Relaxed structures: amorphous Si33B26H22N19 at 1.911 g/cm³

A learned potential made each cell by melting and quenching, and DFT then relaxed it at 0 K.

A cell of the glass, at a fixed density (B31H26N23Si39), relaxed in r2SCAN+rVV10:
119
Lattice="11.5621 0 0 0 11.5621 0 0 0 11.5621" pbc="T T T"
B 11.447 9.955 0.015
Si 9.381 10.229 0.055
Si 5.131 1.968 0.29
B 7.854 8.832 0.412
B 2.829 6.994 0.7
Si 9.146 7.275 0.764
Si 7.121 0.984 1.044
B 3.841 3.329 1.08
Si 2.517 10.684 1.187
Si 8.004 5.238 1.338
Si 9.897 3.747 1.613
Si 4.592 7.328 1.593
H 0.39 1.269 1.715
Si 4.591 9.652 1.732
Si 6.887 10.224 1.664
B 0.391 10.356 1.669
H 3.892 3.564 2.246
H 1.469 4.936 2.248
Si 9.918 11.185 2.195
Si 1.806 6.387 2.316
N 10.022 7.582 2.254
B 0.715 0.388 2.449
Si 8.846 1.78 2.399
H 0.555 9.349 2.533
H 10.473 4.47 2.785
Si 0.053 7.748 2.884
Si 7.301 6.198 3.338
Si 8.343 9.985 3.531
H 6.049 2.498 3.581
H 0.261 3.321 3.622
H 4.579 4.802 3.575
N 1.208 0.809 3.727
Si 5.001 6.213 3.677
Si 9.016 7.743 3.732
N 8.274 2.19 4.01
H 2.09 10.067 4.305
B 6.934 2.508 4.392
Si 0.673 2.249 4.538
Si 2.406 7.207 4.453
H 7.873 10.617 4.796
N 4.105 7.03 4.963
Si 1.869 11.368 4.96
Si 10.927 7.486 5.12
H 9.668 3.95 5.291
N 10.839 1.649 5.379
Si 9.381 2.503 5.353
Si 0.944 5.786 5.432
N 3.255 0.682 5.57
N 1.904 2.84 5.588
B 3.166 2.144 5.684
H 4.151 2.8 5.805
H 5.048 4.719 5.911
H 11.071 8.681 5.984
H 3.259 10.123 5.961
B 10.976 0.459 6.197
N 0.677 11.302 6.233
B 4.624 7.312 6.272
B 3.837 11.139 6.253
Si 6.9 2.737 6.425
B 1.737 4.146 6.384
H 2.806 4.744 6.513
B 5.959 5.257 6.473
N 8.444 1.988 6.698
N 5.839 6.67 6.735
N 7.065 4.454 6.874
B 8.569 0.584 7.021
N 9.879 11.522 7.003
H 9.688 5.041 7.077
N 4.941 10.86 7.141
N 4.075 8.373 7.192
B 6.067 0.256 7.267
N 5.857 1.674 7.304
B 5.158 9.428 7.33
N 7.418 11.288 7.287
H 4.895 1.96 7.437
B 6.827 7.524 7.376
N 6.51 8.944 7.477
B 7.626 9.878 7.531
B 0.93 10.616 7.466
H 3.333 2.261 7.699
Si 8.373 5.261 7.729
B 10.071 10.275 7.715
N 8.114 7.019 7.775
B 2.836 8.205 7.798
N 8.944 9.376 7.866
H 2.049 10.521 7.88
B 9.141 7.977 8.218
N 11.412 9.961 8.17
N 1.709 7.902 8.37
Si 1.414 3.948 8.452
H 0.661 1.138 8.566
H 10.112 2.376 8.62
B 2.857 2.569 8.739
N 10.33 7.57 8.976
Si 0.257 8.511 9.001
B 1.323 1.876 9.226
H 7.379 0.314 9.604
Si 8.459 4.662 9.913
Si 9.561 2.563 9.989
B 3.488 3.341 10.07
B 2.706 1.658 10.168
Si 10.134 6.36 10.274
Si 0.637 5.224 10.365
Si 8.361 0.632 10.668
N 0.634 8.754 10.793
Si 4.487 9.518 10.838
H 0.02 10.958 10.914
Si 3.777 0.233 11.036
B 1.211 1.868 11.005
Si 6.483 5.194 11.12
B 4.898 3.881 11.171
H 0.295 7.872 11.209
Si 11.362 3.282 11.298
B 3.263 4.328 11.398
B 2.293 5.697 11.419
Si 6.254 7.734 11.421
H 0.752 0.891 11.476
B 2.57 2.784 11.544
Si 2.378 8.727 11.473

A cell of the glass, at a fixed density (B30H26N22Si39), relaxed in r2SCAN+rVV10:
117
Lattice="11.5081 0 0 0 11.5081 0 0 0 11.5081" pbc="T T T"
H 7.088 7.449 0.053
Si 10.487 7.92 0.174
B 11.396 0.142 0.368
Si 1.455 8.583 0.628
Si 9.245 1.765 0.695
H 9.389 5.126 0.681
N 6.45 3.474 0.836
H 4.88 5.491 0.832
N 10.043 0.296 1.046
Si 4.787 3.786 1.062
Si 3.747 6.601 1.162
B 7.164 7.751 1.226
Si 1.617 10.925 1.267
H 7.837 8.742 1.375
Si 5.268 8.339 1.674
Si 1.906 5.269 1.797
B 7.566 6.376 2.034
Si 0.357 7.023 2.004
B 9.401 10.942 1.999
N 8.551 2.313 2.151
H 11.064 9.81 2.317
H 1.816 2.025 2.383
Si 7.407 3.597 2.402
N 7.849 5.212 2.489
N 10.059 9.753 2.474
N 8.172 11.336 2.705
B 3.962 3.508 2.815
H 4.587 1.033 3.024
B 8.388 1.232 3.118
B 2.496 2.541 3.229
B 2.524 4.312 3.436
Si 2.116 10.327 3.436
B 4.098 1.949 3.617
Si 4.625 9.525 3.591
B 7.494 10.365 3.565
H 4.63 5.873 3.672
B 9.645 9.2 3.749
N 6.601 3.117 3.83
Si 0.696 8.425 3.914
B 4.151 4.816 4
N 6.062 10.599 4.041
B 5.149 3.328 4.085
N 8.218 9.223 4.082
H 10.78 0.927 4.259
N 8.601 1.448 4.55
H 6.583 7.699 4.648
B 1.797 3.27 4.694
N 10.616 8.673 4.664
B 2.819 1.807 4.824
H 0.623 3.258 4.917
B 7.684 8.104 4.87
B 5.856 0.019 5.024
B 9.869 1.035 5.053
Si 7.236 2.294 5.241
B 2.811 4.662 5.16
B 4.467 2.268 5.339
Si 1.988 0.073 5.385
B 4.444 4.068 5.563
Si 4.253 8.344 5.573
H 2.321 5.598 5.726
Si 2.074 8.236 5.709
H 4.088 10.635 5.753
N 8.462 7.473 5.902
B 5.686 1.234 6.021
B 3.036 3.107 5.986
Si 9.967 8.248 6.241
H 7.792 3.214 6.279
H 7.048 5.745 6.287
B 3.114 10.086 6.279
N 10.125 0.664 6.428
H 5.125 4.6 6.402
H 7.78 10.916 6.497
B 8.038 6.295 6.649
Si 0.262 0.457 7.022
H 2.713 2.962 7.125
N 10.885 7.067 7.133
H 5.856 1.037 7.206
Si 9.01 11.114 7.279
N 9.857 9.578 7.354
Si 4.706 7.244 7.594
Si 0.911 7.815 7.622
N 8.786 5.749 7.808
B 10.149 6.196 8.016
Si 3.61 10.43 8.138
H 6.905 4.602 8.228
Si 11.37 9.862 8.232
H 7.266 7.728 8.463
Si 2.624 6.554 8.633
B 7.976 4.851 8.689
H 6.677 10.272 8.71
N 8.706 0.187 8.829
Si 0.963 2.04 8.752
H 5.989 2.502 8.763
B 6.173 7.396 8.812
H 3.709 2.447 9.088
Si 5.525 9.409 9.064
Si 1.588 4.43 9.209
Si 2.978 0.841 9.316
Si 11.144 5.575 9.641
N 5.775 2.824 9.706
B 8.346 0.877 9.842
H 6.031 6.783 9.833
B 4.421 2.858 10.043
N 8.242 4.238 9.994
Si 2.354 9.913 10.088
H 11.498 6.854 10.51
Si 0.021 10.049 10.565
Si 3.085 7.613 10.683
Si 7.099 3.12 10.757
N 7.993 1.62 10.955
Si 9.73 4.391 10.959
Si 0.341 2.002 11.05
N 3.807 3.349 11.227
Si 4.653 9.533 11.215
Si 2.044 3.726 11.397
Si 3.483 0.063 11.48
N 10.36 2.849 11.462

A cell of the glass, at a fixed density (B31H26N23Si39), relaxed in r2SCAN+rVV10:
119
Lattice="11.5621 0 0 0 11.5621 0 0 0 11.5621" pbc="T T T"
Si 9.088 11.192 0.249
Si 9.399 3.637 0.29
B 9.781 9.233 0.339
N 11.225 8.983 0.358
Si 6.981 0.857 0.535
H 4.046 3.81 0.567
H 1.074 2.913 0.869
Si 8.598 7.613 0.921
B 4.106 9.81 0.865
Si 6.276 7.977 0.998
H 1.881 5.842 1.191
Si 5.959 10.41 1.176
Si 9.103 1.602 1.546
B 3.448 3.791 1.597
H 0.127 11.186 1.581
Si 0.376 9.723 1.747
B 1.751 3.282 1.788
B 7.02 4.664 1.936
Si 8.933 5.415 1.926
H 3.369 1.213 2.015
B 2.178 4.998 1.982
N 3.559 9.725 2.178
B 7.315 1.55 2.508
B 3.058 2.276 2.471
B 6.77 3.125 2.474
H 4.326 6.118 2.52
B 2.191 9.468 2.522
Si 5.982 6.197 2.633
B 3.717 5.024 2.823
N 5.771 10.592 2.886
B 4.261 3.388 3.115
B 1.029 4.236 3.104
H 11.434 4.535 3.103
Si 9.211 8.889 3.066
N 10.952 9.064 3.053
H 5.483 3.037 3.182
B 4.459 10.216 3.254
B 1.561 2.561 3.399
H 0.781 1.677 3.604
B 2.259 5.345 3.748
Si 6.887 11.534 3.816
N 1.903 9.336 3.896
Si 8.972 6.665 4.014
B 3.133 2.622 4.229
H 2.019 6.428 4.183
B 8.538 10.434 4.207
H 9.513 11.155 4.16
B 3.568 4.346 4.444
Si 0.298 9.332 4.48
B 1.883 3.83 4.607
N 4.044 10.298 4.621
Si 6.703 6.164 4.84
H 3.475 1.804 5.023
B 2.82 9.632 4.95
H 8.192 3.219 5.094
H 11.561 10.641 5.106
N 5.865 0.42 5.255
H 4.219 4.737 5.366
B 4.72 11.137 5.591
H 1.352 3.839 5.672
N 0.271 8.121 5.715
Si 7.158 4.024 5.823
Si 10.234 7.439 5.869
Si 8.84 9.365 5.963
B 6.444 1.391 6.138
N 2.421 9.301 6.294
N 6.033 2.786 6.418
H 11.108 4.608 6.409
Si 5.349 7.251 6.459
B 1.362 8.322 6.651
N 4.168 11 6.922
Si 10.411 5.602 7.274
Si 7.09 8.609 7.33
B 3.247 9.935 7.285
Si 9.825 11.144 7.333
H 3.547 2.973 7.414
Si 7.891 0.875 7.485
H 4.522 0.03 7.662
H 1.182 3.22 7.718
Si 4.968 3.189 7.759
Si 8.23 4.869 7.81
N 1.472 7.664 7.949
Si 5.56 5.522 8.036
N 3.148 9.43 8.63
Si 6.999 10.558 8.678
Si 8.407 2.743 8.838
Si 0.43 6.495 8.767
B 2.567 8.098 8.805
Si 7.858 7.028 8.909
H 1.282 10.751 9.049
Si 10.933 0.567 9.178
Si 1.087 3.568 9.151
N 5.223 2.259 9.252
N 1.016 0.122 9.363
N 1.518 5.262 9.396
Si 9.18 10.336 9.591
B 2.136 0.947 9.736
N 3.458 0.382 9.838
N 3.11 7.202 9.824
N 5.694 10.318 9.813
Si 10.492 2.828 9.872
B 2.756 5.787 9.929
Si 3.958 10.294 9.876
N 2.072 2.407 9.994
B 4.327 1.54 10.146
N 11.199 7.371 10.073
Si 9.584 8.017 10.098
Si 6.186 6.148 10.233
H 5.966 9.43 10.248
Si 6.636 2.447 10.325
H 3.514 5.045 10.48
B 3.994 7.864 10.799
H 2.284 2.657 10.963
N 5.28 7.318 11.204
B 0.334 7.945 11.202
N 3.605 9.234 11.212
H 4.456 1.799 11.316
Si 7.101 4.353 11.518
H 1.408 7.602 11.546

A cell of the glass, at a fixed density (B30H26N22Si39), relaxed in r2SCAN+rVV10:
117
Lattice="11.5081 0 0 0 11.5081 0 0 0 11.5081" pbc="T T T"
N 0.039 10.236 0.009
Si 7.561 8.044 0.295
N 0.736 1.108 0.567
N 10.171 5.553 0.619
Si 5.475 1.061 0.691
Si 3.921 3.058 0.679
H 3.086 6.788 0.725
H 9.06 10.777 0.655
N 0.539 3.716 0.821
N 0.545 7.497 0.989
B 0.225 11.334 0.988
B 0.446 2.309 1.344
B 10.937 4.533 1.272
Si 8.569 5.329 1.332
Si 7.803 3.253 2.043
H 3.388 5.91 2.215
H 10.461 4.213 2.331
B 7.52 8.093 2.332
B 0.658 8.261 2.272
H 10.111 8.366 2.369
N 11.422 11.141 2.38
N 11.462 2.085 2.643
H 8.771 2.25 2.577
H 5.714 6.288 2.627
B 8.307 6.589 2.821
B 0.251 9.861 2.922
Si 5.381 0.97 3.018
Si 3.806 3.62 3.022
B 9.161 8.114 3.036
H 8.149 10.52 3.139
N 3.301 5.51 3.16
B 6.558 6.897 3.216
B 11.334 0.809 3.266
H 11.295 2.871 3.255
H 0.75 5.051 3.252
H 5.389 9.202 3.375
N 1.281 7.661 3.479
B 8.007 9.384 3.476
H 2.679 11.042 3.547
Si 6.037 3.164 3.604
B 6.402 8.616 3.613
H 4.053 5.974 3.681
Si 1.667 6.027 3.852
B 9.335 6.923 4.307
Si 3.611 0.269 4.438
N 0.539 9.841 4.355
B 2.697 2.874 4.597
Si 7.641 5.772 4.582
H 10.357 6.363 4.571
B 1.151 8.583 4.635
N 11.248 0.73 4.711
B 9.077 8.653 4.707
H 10.854 3.025 4.804
B 6.458 7.43 4.948
H 2.011 3.722 5.099
B 7.376 8.948 5.079
N 2.73 1.611 5.215
B 0.373 11.033 5.22
H 1.834 5.895 5.306
H 4.085 8.923 5.299
H 9.908 9.255 5.291
B 10.907 2.038 5.511
H 5.506 7.196 5.641
B 8.176 7.456 5.561
Si 7.046 3.778 5.675
H 1.509 8.248 5.728
Si 4.418 10.201 5.992
Si 8.869 2.318 6.341
Si 6.692 10.157 6.525
N 1.066 11.162 6.498
Si 1.689 1.282 6.662
N 0.34 2.356 6.717
H 8.638 7.137 6.688
H 4.666 0.984 7.343
Si 7.517 0.714 7.357
H 10.104 10.682 7.458
B 1.294 10.283 7.641
Si 5.945 4.655 7.743
B 0.166 3.321 7.762
Si 3.26 10.043 7.951
N 2.466 1.434 8.192
Si 9.613 3.449 8.295
Si 5.188 6.927 8.273
Si 6.846 8.617 8.326
Si 5.536 1.561 8.4
Si 8.777 7.206 8.386
H 0.426 7.715 8.459
N 1.219 3.958 8.564
B 10.476 10.386 8.562
N 0.364 10.048 8.731
B 4.802 3.436 8.836
Si 8.005 5.11 8.818
B 2.665 0.223 8.959
Si 2.779 3.002 8.989
Si 11.088 6.719 9.157
B 0.913 5.118 9.369
Si 8.247 0.131 9.468
Si 3.766 8.443 9.556
N 9.517 10.433 9.631
Si 8.988 2.187 10.219
Si 5.942 11.453 10.216
Si 1.223 9.985 10.293
N 2.156 11.491 10.3
N 2.221 8.45 10.446
Si 5.94 9.154 10.405
Si 5.436 4.167 10.724
N 1.573 5.427 10.658
B 2.491 2.679 10.892
Si 7.169 5.805 10.989
B 1.755 1.184 11.072
H 10.054 2.039 11.246
B 1.543 4.048 11.348
Si 9.86 9.922 11.254
Si 1.843 7.027 11.442
Si 7.05 2.658 11.476
Si 10.628 7.097 11.49
N 9.327 8.279 11.461

A cell of the glass, at a fixed density (B31H25N22Si38), relaxed in r2SCAN+rVV10:
116
Lattice="11.468 0 0 0 11.468 0 0 0 11.468" pbc="T T T"
Si 5.483 3.919 0.131
H 7.612 6.226 0.32
N 1.919 3.455 0.473
H 3.056 10.582 0.549
H 8.023 10.188 0.592
B 5.81 1.999 0.717
H 8.426 1.866 0.882
B 7.073 10.823 0.946
B 4.153 10.921 0.868
H 2.239 6.833 0.989
Si 4.815 7.76 1.019
N 0.735 1.111 1.136
B 7.395 1.293 1.1
Si 6.387 5.885 1.119
B 5.413 9.753 1.284
H 10.988 10.693 1.591
Si 1.843 2.319 1.733
H 1.581 9.513 1.678
B 4.523 1.066 1.854
H 10.295 5.961 1.878
B 3.034 7.088 1.89
B 0.235 0.089 2.01
N 3.347 1.856 2.35
B 6.276 1.78 2.356
B 11.308 6.344 2.413
B 7.304 0.338 2.542
B 4.615 10.707 2.536
B 6.345 10.345 2.637
N 0.009 7.737 2.707
Si 1.691 8.422 2.673
N 0.786 5.329 2.839
H 6.429 2.78 3.009
Si 2.516 5.593 3.059
H 8.283 0.337 3.238
B 5.672 0.416 3.23
N 0.938 2.89 3.17
B 0.189 4.085 3.242
Si 7.302 5.278 3.224
H 3.43 2.052 3.342
H 3.785 10.244 3.252
N 0.485 0.137 3.438
H 6.802 9.521 3.389
B 10.356 8.153 3.512
Si 9.587 4.326 3.997
Si 8.843 6.77 4.028
Si 0.676 1.625 4.305
N 1.752 9.166 4.263
N 10.316 9.341 4.312
Si 0.363 10.199 4.443
H 10.935 2.02 5.049
Si 3.439 4.459 5.011
Si 5.784 4.913 5.034
Si 5.917 0.943 5.136
N 2.004 1.551 5.474
B 9.744 5.729 5.53
H 9.839 0.259 5.591
Si 2.896 9.214 5.621
Si 9.081 9.471 5.593
B 3.036 2.498 5.761
Si 6.789 3.01 5.957
H 1.131 6.118 5.95
Si 6.991 10.538 6.032
N 0.426 10.856 6.016
Si 5.221 8.96 6.232
N 10.498 6.635 6.319
Si 1.942 0.039 6.437
B 10.7 0.068 6.439
Si 8.847 3.964 6.396
Si 6.124 6.754 6.518
B 0.4 6.817 6.616
Si 8.822 7.347 6.56
Si 3.549 6.192 6.735
H 9.845 9.92 6.812
Si 4.413 1.543 6.923
B 2.45 7.997 7.183
Si 9.278 1.975 7.517
N 1.004 7.728 7.543
N 10.666 0.856 7.625
Si 7.652 0.228 7.921
Si 3.414 11.227 8.041
Si 6.229 2.181 8.104
Si 3.917 8.925 8.271
Si 5.076 5.872 8.467
Si 8.374 5.11 8.969
Si 9.013 7.412 8.96
N 8.784 10.812 9.04
Si 0.37 8.054 9.136
Si 10.039 0.555 9.23
B 9.432 9.541 9.196
N 9.365 2.146 9.297
H 2.201 6.323 9.347
Si 6.286 4.092 9.392
N 10.646 6.849 9.432
N 10.886 9.502 9.495
H 3.278 3.148 9.73
N 9.802 4.539 9.785
B 10.878 5.512 9.889
H 6.463 8.098 9.891
B 10.071 3.128 10.049
Si 5.015 7.717 10
B 1.994 5.472 10.141
H 1.502 8.156 10.064
H 7.022 0.92 10.185
H 5.53 10.17 10.247
B 0.106 10.425 10.399
N 0.674 5.035 10.466
N 11.042 0.276 10.551
H 3.996 1.215 10.604
Si 3.23 4.085 10.914
H 1.121 10.103 10.928
N 11.143 2.764 10.989
B 6.502 0.702 11.225
B 0.704 3.75 11.198
B 5.557 10.73 11.299
B 0.002 1.375 11.383
B 4.754 0.824 11.452

A cell of the glass, at a fixed density (B30H26N22Si39), relaxed in r2SCAN+rVV10:
117
Lattice="11.5081 0 0 0 11.5081 0 0 0 11.5081" pbc="T T T"
Si 8.001 1.056 0.003
Si 11.278 2.057 0.071
B 3.418 9.239 0.079
H 0.493 9.874 0.075
Si 1.913 0.879 0.174
B 9.959 8.6 0.182
H 4.801 11.448 0.203
H 10.537 4.627 0.481
B 8.146 6.842 0.495
Si 10.035 0.024 0.585
B 6.12 5.368 0.751
B 11.047 9.718 0.784
N 8.937 7.957 0.998
H 5.857 8.761 0.973
B 11.132 3.808 1.131
H 2.848 9.306 1.126
Si 1.686 4.127 1.209
N 6.945 6.46 1.228
Si 3.359 5.822 1.329
N 4.874 4.965 1.455
Si 4.654 3.222 1.644
Si 6.651 1.907 1.806
B 6.428 7.424 2.132
H 3.239 7.026 2.167
B 8.88 8.244 2.392
H 5.309 7.442 2.499
Si 2.163 0.581 2.645
H 5.635 10.383 2.607
Si 9.844 0.859 2.689
Si 11.497 9.26 2.751
Si 10.185 3.171 2.874
Si 2.684 2.857 2.959
N 7.47 8.167 3.015
Si 6.143 0.136 3.228
H 7.128 9.129 3.188
H 0.103 6.393 3.306
N 10 8.359 3.285
Si 7.986 2.59 3.693
Si 0.166 11.444 3.668
Si 8.25 0.218 4.23
N 11.119 6.331 4.198
B 9.945 7.183 4.151
H 5.176 9.085 4.343
B 7.439 7.384 4.357
Si 2.269 8.627 4.494
B 4.983 7.937 4.617
N 3.655 7.434 4.71
N 8.669 6.788 4.785
Si 2.905 11.009 4.79
N 6.145 7.096 4.882
Si 4.803 0.867 4.988
Si 11.132 3.149 4.989
B 3.486 5.991 5.027
Si 1.899 3.709 5.057
N 2.144 5.45 5.053
N 4.647 5.101 5.282
B 5.967 5.733 5.359
Si 0.754 6.364 5.49
B 8.507 5.593 5.634
Si 11.288 0.962 5.723
Si 4.687 3.285 5.717
Si 7.008 3.301 5.781
N 7.181 5.056 5.798
N 1.235 7.995 5.763
H 5.555 0.569 6.259
Si 9.212 0.107 6.448
Si 10.121 4.639 6.489
H 0.554 9.908 6.737
Si 1.839 0.542 6.779
B 0.582 8.718 6.789
N 11.415 5.79 6.856
Si 2.844 2.693 7.007
Si 8.023 1.882 7.351
H 5.639 8.896 7.566
H 2.68 9.505 7.718
N 11.391 8.063 7.879
B 11.152 6.636 7.979
Si 9.524 3.34 8.342
H 9.224 9.463 8.257
B 9.556 10.719 8.322
H 3.668 6.768 8.49
B 5.068 8.994 8.614
H 4.684 0.087 8.684
B 3.329 9.355 8.708
N 10.988 10.676 8.95
Si 0.859 0.21 8.956
H 8.709 11.18 9.047
Si 2.044 3.575 9.054
H 4.968 4.425 9.057
H 2.03 5.063 9.124
N 10.481 6.08 9.123
B 3.908 7.74 9.143
Si 10.673 9.045 9.052
H 10.541 5.074 9.195
Si 0.013 2.41 9.289
B 4.517 10.557 9.261
Si 7.323 2.306 9.552
N 8.335 3.82 9.594
H 6.322 7.11 9.92
B 5.476 7.94 9.993
B 9.678 6.735 10.097
B 2.639 8.543 10.131
B 5.842 9.686 10.063
H 6.975 10.079 10.076
Si 5.439 3.57 10.195
H 1.523 8.114 10.187
B 3.007 10.296 10.191
N 10 8.143 10.314
N 1.923 11.356 10.292
B 7.894 4.858 10.5
N 8.612 6.089 10.862
B 3.975 7.725 10.897
B 4.573 10.482 11.033
Si 3.145 2.864 11.121
N 6.559 4.622 11.125
H 3.633 6.542 11.357
B 5.164 8.882 11.485
